Relaxed structures: amorphous Si65Na30B5 oxide

A learned potential made each cell by melting and quenching, and DFT then relaxed it at 0 K.

A cell of the glass, with its volume free (B2Na12O61Si26), relaxed in r2SCAN+rVV10:
101
Lattice="11.0991 0 0 0 11.0991 0 0 0 11.0991" pbc="T T T"
O 9.714 7.186 0.131
O 3.742 0.571 0.237
O 6.374 3.938 0.326
O 7.279 8.375 0.334
Na 1.577 4.977 0.36
Si 5.259 0.166 0.622
O 1.043 10.979 0.582
O 6.094 1.571 0.808
O 3.28 6.528 0.77
O 2.318 2.76 1.011
Si 8.411 7.504 1.052
O 10.54 1.806 1.302
O 7.686 6.051 1.312
O 9.583 10.611 1.43
O 8.596 3.492 1.514
Si 7.346 4.498 1.533
Si 0.012 0.24 1.804
O 5.154 10.374 1.982
Si 9.922 2.947 2.257
Si 3.005 6.912 2.274
O 10.922 4.256 2.381
O 8.843 8.285 2.383
O 3.13 8.557 2.505
Si 2.272 2.339 2.581
O 1.541 6.262 2.74
O 1.248 1.17 2.882
O 6.434 4.357 2.858
Si 9.466 9.744 2.921
O 3.83 1.912 2.956
Si 4.325 9.51 3.069
O 11.094 10.21 3.082
O 2.101 3.762 3.412
Si 0.914 4.905 3.391
O 4.078 6.295 3.365
O 8.392 10.931 3.636
O 9.661 2.244 3.69
Na 4.36 4.079 3.824
O 5.364 8.547 3.876
O 3.679 10.601 4.115
Si 4.08 1.066 4.333
Si 7.096 4.814 4.32
O 8.639 4.871 4.297
Si 9.08 0.998 4.535
Si 4.972 7.058 4.54
O 9.491 8.969 4.564
O 6.37 6.242 4.656
O 5.614 1.156 4.793
Na 1.429 10.895 4.766
O 0.377 5.234 4.879
Na 7.264 9.148 5.075
O 6.283 3.691 5.244
O 3.105 1.824 5.348
Na 9.24 6.71 5.322
O 10.261 0.303 5.423
O 8.019 1.624 5.597
Si 6.515 2.155 5.71
Si 10.281 9.744 5.757
O 4.237 7.175 5.91
O 0.627 9.185 6.011
Na 2.152 7.672 6.196
O 0.917 3.066 6.256
Si 0.388 4.58 6.386
Si 2.146 2.044 6.678
O 7.746 7.72 6.865
O 1.639 0.65 7.136
O 10.049 4.659 7.1
O 9.361 9.787 7.118
O 6.006 2.07 7.243
O 1.364 5.603 7.202
O 3.066 3.042 7.584
Na 5.757 6.85 7.555
Na 10.536 1.046 7.729
O 7.655 4.041 7.855
Si 8.589 8.574 7.899
Na 1.115 9.728 8.132
Si 6.409 3.183 8.352
Si 9.211 4.051 8.404
O 5.2 4.295 8.529
O 2.237 7.73 8.546
O 9.793 7.699 8.623
Si 1.744 6.25 8.665
Si 3.657 3.837 8.816
O 9.666 2.662 8.951
O 7.692 9.319 9.039
O 2.841 5.157 9.275
O 9.147 5.264 9.522
O 5.459 7.857 9.604
O 10.932 10.895 9.583
O 6.595 2.322 9.722
O 0.498 6.088 9.732
Si 10.034 6.588 9.763
O 1.623 1.346 9.93
O 3.792 2.858 10.09
Si 6.529 8.916 10.099
B 0.75 0.294 10.361
Na 3.376 8.356 10.371
Na 9.142 0.886 10.524
O 5.851 10.35 10.549
Na 5.164 5.925 10.747
Si 2.826 1.812 10.868
B 6.326 2.605 11.028

A cell of the glass, with its volume free (B2Na12O61Si26), relaxed in r2SCAN+rVV10:
101
Lattice="11.3437 0 0 0 11.3437 0 0 0 11.3437" pbc="T T T"
O 10.835 7.118 0.099
Na 4.47 11.337 0.086
Si 1.326 2.582 0.628
O 5.674 2.653 0.73
Na 6.105 7.548 0.702
O 1.66 8.583 0.748
O 11.085 2.767 0.825
Si 9.519 7.785 0.812
O 9.958 9.366 0.849
Si 9.81 1.726 0.942
Na 7.553 4.048 0.911
O 2.171 3.829 1.196
O 1.89 1.267 1.382
Si 2.231 5.418 1.379
O 7.368 9.055 1.603
O 10.449 0.454 1.749
O 6.285 5.596 1.803
O 3.68 5.999 1.773
O 8.784 2.409 2.049
Si 10.361 10.268 2.145
O 2.962 10.394 2.1
Si 5.25 2.552 2.249
Si 1.845 9.223 2.218
O 9.372 7.122 2.269
O 4.311 1.212 2.446
O 7.347 0.156 2.454
Si 2.824 0.634 2.542
O 1.142 5.851 2.501
Si 4.967 5.363 2.612
O 0.46 9.859 2.742
O 4.469 3.832 2.912
Si 7.641 9.941 2.853
Si 7.839 1.572 3.085
O 6.506 2.435 3.31
O 2.26 8.061 3.269
O 9.261 9.982 3.311
Si 1.307 6.831 3.79
Si 9.669 6.91 3.837
Na 4.599 8.551 3.868
O 2.205 0.846 4.029
O 9.552 5.327 4.132
O 4.972 6.175 4.056
O 11.186 7.4 4.175
O 6.813 9.449 4.198
O 8.639 1.228 4.443
O 8.682 7.729 4.804
O 3.437 9.962 4.892
O 1.975 6.046 5.002
B 9.509 4.702 5.35
Si 2.563 11.168 5.27
O 9.834 3.376 5.386
Si 7.404 8.501 5.398
Si 5.421 6.073 5.621
Na 10.139 10.576 5.664
Si 8.981 2.032 5.827
O 6.262 7.456 5.871
O 6.278 4.757 5.961
O 1.125 10.92 6.16
O 7.544 2.518 6.401
O 9.198 5.401 6.473
O 4.089 6.039 6.525
O 3.171 0.651 6.646
Na 3.457 3.089 6.639
Si 2.448 5.998 6.571
O 7.914 9.488 6.583
O 9.889 1.187 6.792
Si 6.598 3.625 7.127
Na 0.104 2.901 7.188
O 1.986 7.443 7.202
O 1.923 4.684 7.297
Si 1.94 11.298 7.551
O 5.311 2.981 7.78
Na 5.179 0.676 7.961
Si 9.025 5.026 8.076
O 5.769 9.397 8.09
Si 7.328 9.96 8.064
O 7.55 4.315 8.272
O 2.279 9.928 8.317
O 7.359 0.122 8.478
O 1.356 1.106 8.532
Si 2.337 8.316 8.509
O 10.193 4.128 8.632
Na 8.939 1.721 8.836
O 8.837 6.501 8.753
O 3.788 7.91 9.073
O 8.188 9.041 9.154
Na 0.86 4.742 9.359
Si 5.247 8.56 9.41
O 6.307 7.256 9.531
B 2.245 1.558 9.562
Si 7.923 7.496 9.597
O 1.175 7.94 9.586
O 3.495 1.161 9.666
Na 4.929 3.025 10.02
O 1.625 2.524 10.372
O 5.304 9.41 10.737
O 9.054 1.335 10.979
Na 7.765 10.7 11.021
Si 1.016 7.474 11.108
O 8.321 7.343 11.169
O 1.816 6.054 11.27

A cell of the glass, with its volume free (B2Na12O61Si26), relaxed in r2SCAN+rVV10:
101
Lattice="11.0456 0 0 0 11.0456 0 0 0 11.0456" pbc="T T T"
Si 6.737 4.379 0.134
Na 8.961 6.93 0.075
O 0.705 6.797 0.245
O 10.761 9.191 0.151
Si 3.676 8.655 0.655
O 5.831 3.369 0.993
O 7.103 5.7 1.007
O 0.271 4.209 1.056
O 4.288 10.035 1.133
O 8.908 10.568 1.338
O 8.622 2.038 1.458
Na 6.575 9.466 1.569
Si 10.089 9.454 1.621
Na 2.025 2.76 1.728
O 4.241 5.234 1.939
O 3.255 7.667 1.887
O 9.3 8.122 2.078
Si 8.321 0.692 2.375
Si 5.031 3.851 2.353
Si 7.119 5.799 2.638
O 6.827 0.464 2.721
Na 4.638 0.648 2.668
Si 3.392 6.332 2.74
O 0.021 10.112 2.732
Na 10.249 3.414 2.843
O 6.359 7.175 3.045
O 4.13 2.814 3.086
O 1.952 5.674 3.139
O 8.646 5.939 3.114
O 6.329 4.5 3.238
O 0.871 1.595 3.275
O 11.004 7.38 3.544
O 9.367 0.869 3.637
Si 10.985 0.397 3.706
Si 9.345 7.384 3.667
Si 0.869 6.24 4.197
O 3.979 6.675 4.24
O 8.215 8.531 4.231
O 5.671 9.341 4.185
Si 6.682 8.078 4.374
O 0.004 4.932 4.632
Na 1.84 3.289 4.737
O 4.288 0.376 5.228
O 9.455 6.795 5.331
Si 4.684 9.859 5.342
O 0.091 10.893 5.283
Na 6.172 3.76 5.363
O 3.332 8.981 5.367
O 8.55 4.178 5.543
O 1.627 7.005 5.473
Si 3.214 7.356 5.493
Si 9.735 5.212 5.652
O 6.37 7.27 5.748
Na 8.972 2.045 5.764
O 0.124 2.415 5.977
O 3.911 2.737 6.216
Si 0.525 0.971 6.417
Si 3.635 1.185 6.512
O 2.576 4.68 6.475
O 2.114 0.748 6.704
O 5.558 9.697 6.71
Na 10.82 8.193 6.773
O 3.983 7.018 6.883
B 3.275 3.755 7.052
Si 5.582 6.789 7.083
O 5.849 5.166 7.196
O 10.448 5.343 7.161
O 6.988 0.551 7.888
O 4.373 0.669 7.887
O 10.766 0.665 7.881
Na 1.676 6.072 8.007
Si 5.627 10.692 7.971
O 6.836 2.884 8.119
O 9.684 3.089 8.336
O 3.503 3.521 8.406
Si 6.721 4.497 8.394
O 8.162 5.218 8.411
O 6.069 7.46 8.45
Si 9.704 4.716 8.45
B 7.136 1.677 8.689
Si 10.756 1.977 8.87
O 0.566 8.041 8.897
O 1.174 2.553 9.024
O 5.5 9.881 9.336
Si 2.502 3.307 9.679
O 5.994 4.775 9.807
O 10.397 5.249 9.793
Si 6.006 8.358 9.827
O 7.566 1.426 9.971
Na 8.9 10.193 9.991
O 1.932 4.82 10.051
O 10.074 1.62 10.331
Na 3.599 0.323 10.447
Si 0.86 8.208 10.442
O 7.423 8.509 10.507
O 8.198 3.771 10.745
O 3.088 2.442 10.847
O 4.793 7.839 10.781
O 2.324 8.869 10.787
Si 8.675 2.232 10.914
Si 0.585 5.202 10.931

A cell of the glass, with its volume free (B2Na12O61Si26), relaxed in r2SCAN+rVV10:
101
Lattice="10.9104 0 0 0 10.9104 0 0 0 10.9104" pbc="T T T"
Na 6.024 7.641 0.013
O 8.283 2.078 0.1
B 2.736 6.791 0.095
Na 9.389 6.884 0.09
O 0.51 8.865 0.233
O 9.632 10.855 0.161
Si 5.372 10.86 0.297
O 2.881 5.473 0.462
O 6.038 3.348 0.574
Si 0.21 10.403 0.593
O 1.4 3.581 0.793
O 3.253 7.838 0.788
B 1.698 4.842 0.941
Si 8.459 0.683 1.022
O 6.973 0.159 1.127
O 7.26 6.306 1.225
O 4.72 1.169 1.425
Na 2.364 1.599 1.542
Na 8.321 4.255 1.462
O 0.88 5.842 1.544
O 5.162 9.523 1.483
Si 5.264 2.616 1.828
Si 4.154 8.41 1.995
O 0.533 10.831 2.131
O 3.954 3.553 2.207
O 9.122 1.271 2.415
O 9.777 7.051 2.544
O 8.922 9.602 2.456
Si 6.584 6.552 2.624
O 5.01 7.136 2.618
Si 0.148 6.143 2.944
O 6.25 2.676 3.119
Na 6.714 10.154 3.145
Si 10.478 0.747 3.154
Si 8.881 8.243 3.232
O 3.245 9.074 3.166
O 0.385 2.133 3.424
O 10.451 4.719 3.497
O 7.345 7.731 3.47
O 6.556 5.235 3.577
Si 3.409 3.455 3.741
O 3.233 1.837 3.914
O 1.086 6.879 4.034
O 1.971 4.109 4.06
Si 0.427 3.548 4.192
Si 6.257 3.806 4.345
O 10.427 10.886 4.571
O 4.58 4.034 4.7
Si 3.536 9.309 4.733
O 9.409 8.377 4.78
Na 4.785 6.394 4.915
O 5.134 9.698 4.985
O 2.723 10.591 5.298
Si 3.233 1.208 5.407
O 3.129 7.909 5.444
Si 10.338 9.523 5.437
O 7.063 3.428 5.603
Si 1.537 7.345 5.552
O 10.747 3.311 5.661
O 0.786 8.783 5.824
O 7.267 0.131 5.92
O 4.786 1.224 5.923
Si 5.666 10.786 6.122
O 2.325 2.164 6.299
O 1.433 6.255 6.662
O 9.562 9.942 6.794
O 5.55 6.072 6.855
Si 8.475 0.204 7.061
O 9.267 1.598 7.138
Si 10.185 2.93 7.107
Na 5.434 3.686 7.133
Na 8.999 7.626 7.425
O 5.332 10.236 7.592
O 9.347 4.165 7.704
Si 2.225 2.54 7.903
Na 3.356 6.068 7.867
O 0.577 2.785 8.12
O 6.807 8.182 8.136
Si 6.173 6.605 8.204
O 3.132 3.763 8.313
O 7.772 10.675 8.443
Na 0.455 5.501 8.533
O 7.678 5.941 8.525
O 2.617 1.126 8.593
Si 6.469 9.693 8.633
Si 8.371 4.554 8.971
O 10.569 7.674 8.961
O 1.844 9.503 8.978
O 7.133 3.429 9.081
O 5.143 6.395 9.407
Si 0.939 8.295 9.63
Si 2.47 10.855 9.67
O 1.984 7.025 9.875
O 5.839 1.227 10.009
Na 4.369 4.394 10.145
O 6.037 9.657 10.145
Si 6.827 2.43 10.332
O 9.292 4.667 10.259
Na 10.666 2.734 10.465
O 3.771 10.652 10.546
O 1.24 0.463 10.67

A cell of the glass, with its volume free (B2Na12O61Si26), relaxed in r2SCAN+rVV10:
101
Lattice="11.1167 0 0 0 11.1167 0 0 0 11.1167" pbc="T T T"
Na 1.226 5.094 0.311
O 10.555 6.523 0.437
O 9.429 4.305 0.459
Na 5.939 9.398 0.488
Si 5.557 1.774 0.61
Na 3.079 0.33 0.651
O 3.022 6.488 0.714
O 8.258 8.859 0.677
O 7.091 2.033 1.103
Na 1.26 8.099 1.056
O 3.485 9.501 1.587
Na 9.581 10.57 1.729
O 4.512 1.957 1.87
Si 9.798 4.082 1.984
Na 9.233 7.432 2.088
O 0.317 3.938 2.24
Si 7.563 2.015 2.648
O 8.978 2.828 2.704
O 10.825 8.787 2.72
Na 3.493 5.934 2.792
O 5.818 10.01 2.83
O 2.869 3.494 2.86
O 9.365 5.344 2.961
Si 4.223 9.502 2.961
O 7.961 0.463 3.106
Si 4.531 2.827 3.291
O 6.292 2.411 3.549
Si 1.383 3.588 3.451
O 4.329 7.99 3.646
O 4.956 4.409 3.73
Si 7.016 10.464 3.816
O 0.758 2.283 4.136
O 7.905 9.157 4.144
Si 0.125 9.318 4.136
O 3.652 10.526 4.09
O 0.108 10.957 4.062
Si 8.912 5.377 4.509
O 3.984 1.982 4.585
O 1.372 4.742 4.625
O 7.533 4.595 4.712
O 1.528 8.717 4.7
O 8.736 6.911 4.877
Si 5.937 4.784 4.976
Si 0.559 1.006 5.074
Si 3.499 0.587 5.161
O 5.668 6.365 5.237
Si 4.586 7.554 5.199
Si 8.711 8.432 5.346
O 6.529 11.005 5.278
O 10.193 9.041 5.418
O 10.011 4.706 5.493
O 1.992 0.614 5.713
Si 0.434 5.149 5.893
O 3.193 7.093 5.856
O 5.222 8.814 5.965
O 0.587 6.728 6.116
Si 1.766 7.89 6.105
O 10.662 1.262 6.293
O 5.654 3.896 6.263
Na 8.546 2.537 6.423
Si 5.585 10.315 6.406
O 4.289 0.147 6.541
O 8.085 8.535 6.83
O 0.691 4.428 7.316
O 1.696 8.777 7.394
B 10.877 1.392 7.731
Si 5.918 3.628 7.847
O 6.281 10.136 7.846
Na 2.378 10.779 7.817
Na 10.656 8.828 7.962
O 1.213 1.621 8.124
O 7.059 2.573 8.146
O 10.092 2.595 8.166
Si 7.297 8.886 8.206
O 4.416 3.184 8.339
O 10.443 0.196 8.436
Si 10.88 3.956 8.573
O 6.207 5.082 8.559
O 6.53 7.649 8.874
O 9.881 5.062 9.134
O 8.239 9.652 9.262
Na 7.163 0.607 9.411
O 9.395 7.473 9.602
Si 1.411 2.045 9.677
Si 6.441 6.212 9.688
O 0.754 3.529 9.822
Si 4.018 3.372 9.879
Si 10.391 0.201 10.084
O 2.93 2.175 10.203
Na 8.286 3.007 10.179
O 3.396 4.812 10.226
Si 9.463 5.949 10.505
Si 9.088 8.825 10.452
O 10.501 9.721 10.53
O 0.754 0.857 10.581
O 7.758 5.877 10.568
O 5.155 6.401 10.675
O 9.173 0.913 10.764
O 5.316 3.114 10.804
B 3.849 5.958 10.948
O 5.363 0.414 10.958

A cell of the glass, with its volume free (B2Na12O61Si26), relaxed in r2SCAN+rVV10:
101
Lattice="11.4497 0 0 0 11.4497 0 0 0 11.4497" pbc="T T T"
Si 9.766 3.108 0.022
O 1.289 8.615 0.101
O 7.216 1.155 0.185
O 11.338 3.512 0.306
O 1.641 5.706 0.254
O 4.442 9.447 0.438
Si 3.186 5.964 0.618
O 11.401 10.821 0.725
O 8.719 3.612 1.075
Si 9.893 10.379 1.083
O 5.471 2.674 1.217
O 3.591 4.528 1.272
O 5.997 5.379 1.392
O 10.443 6.157 1.36
O 7.89 7.027 1.495
O 9.927 8.795 1.455
O 3.331 7.21 1.601
Si 5.042 4.103 1.818
Si 4.168 8.639 1.843
Si 9.404 7.367 1.86
O 5.642 8.016 2.241
Si 6.503 6.68 2.28
Na 8.052 1.912 2.426
Na 1.399 8.271 2.357
O 9.307 11.169 2.377
B 10.685 5.968 2.714
O 3.41 9.459 2.929
O 5.06 4.01 3.42
O 0.198 5.301 3.351
O 9.83 6.89 3.39
O 6.647 6.131 3.797
Si 9.022 10.694 3.931
O 8.219 9.37 4.198
O 8.324 0.641 4.535
O 1.756 7.202 4.459
Si 5.769 4.968 4.589
O 10.544 10.626 4.621
Si 0.762 6.024 4.736
Na 2.771 9.185 4.971
Na 3.176 3.639 5.051
O 6.867 3.933 5.222
Na 9.063 7.589 5.431
O 4.668 5.424 5.587
Na 6.3 9.165 5.562
O 1.274 4.745 5.708
O 11.031 6.387 5.873
O 2.813 1.722 6.008
Si 10.776 11.099 6.143
Si 7.973 0.669 6.165
O 0.174 1.024 6.29
O 6.685 11.302 6.524
Na 3.138 6.516 6.596
O 8.106 2.242 6.687
O 4.237 9.453 6.71
Na 4.535 0.385 6.773
Si 7.046 3.476 6.757
O 9.326 11.388 6.816
Si 1.639 1.369 6.967
Si 0.379 5.406 6.991
O 0.079 9.93 6.997
O 7.542 7.545 7.221
O 5.683 2.863 7.436
O 7.509 4.766 7.622
O 10.611 4.532 7.701
O 2.003 0.022 7.858
O 1.383 6.079 7.974
O 1.203 2.477 8.148
Si 7.585 6.32 8.206
Si 3.828 9.046 8.177
Na 7.669 10.022 8.239
Si 1.128 10.163 8.23
Na 9.837 1.908 8.301
O 2.179 8.932 8.333
O 4.284 7.49 8.472
O 4.521 4.847 8.686
O 3.46 2.476 8.817
Si 4.862 3.271 8.775
B 2.162 2.908 9.024
Si 10.031 4.999 9.149
O 8.984 6.226 9.087
O 8.139 0.561 9.178
Si 4.842 6.278 9.363
O 4.345 10.055 9.364
O 6.468 6.372 9.456
O 0.323 10.256 9.624
Na 1.185 7.322 9.776
O 9.384 3.727 9.928
O 5.728 2.869 10.099
O 1.887 3.722 10.07
O 11.246 5.496 10.078
Si 8.455 0.576 10.7
O 4.12 6.3 10.791
Si 0.805 4.557 10.943
Si 3.964 10.608 10.87
O 2.396 10.983 11.017
O 4.737 0.574 11.088
O 9.739 1.511 11.149
Si 1.015 10.101 11.145
Na 7.645 5.161 11.229
Si 5.764 1.781 11.327
O 8.849 10.552 11.315
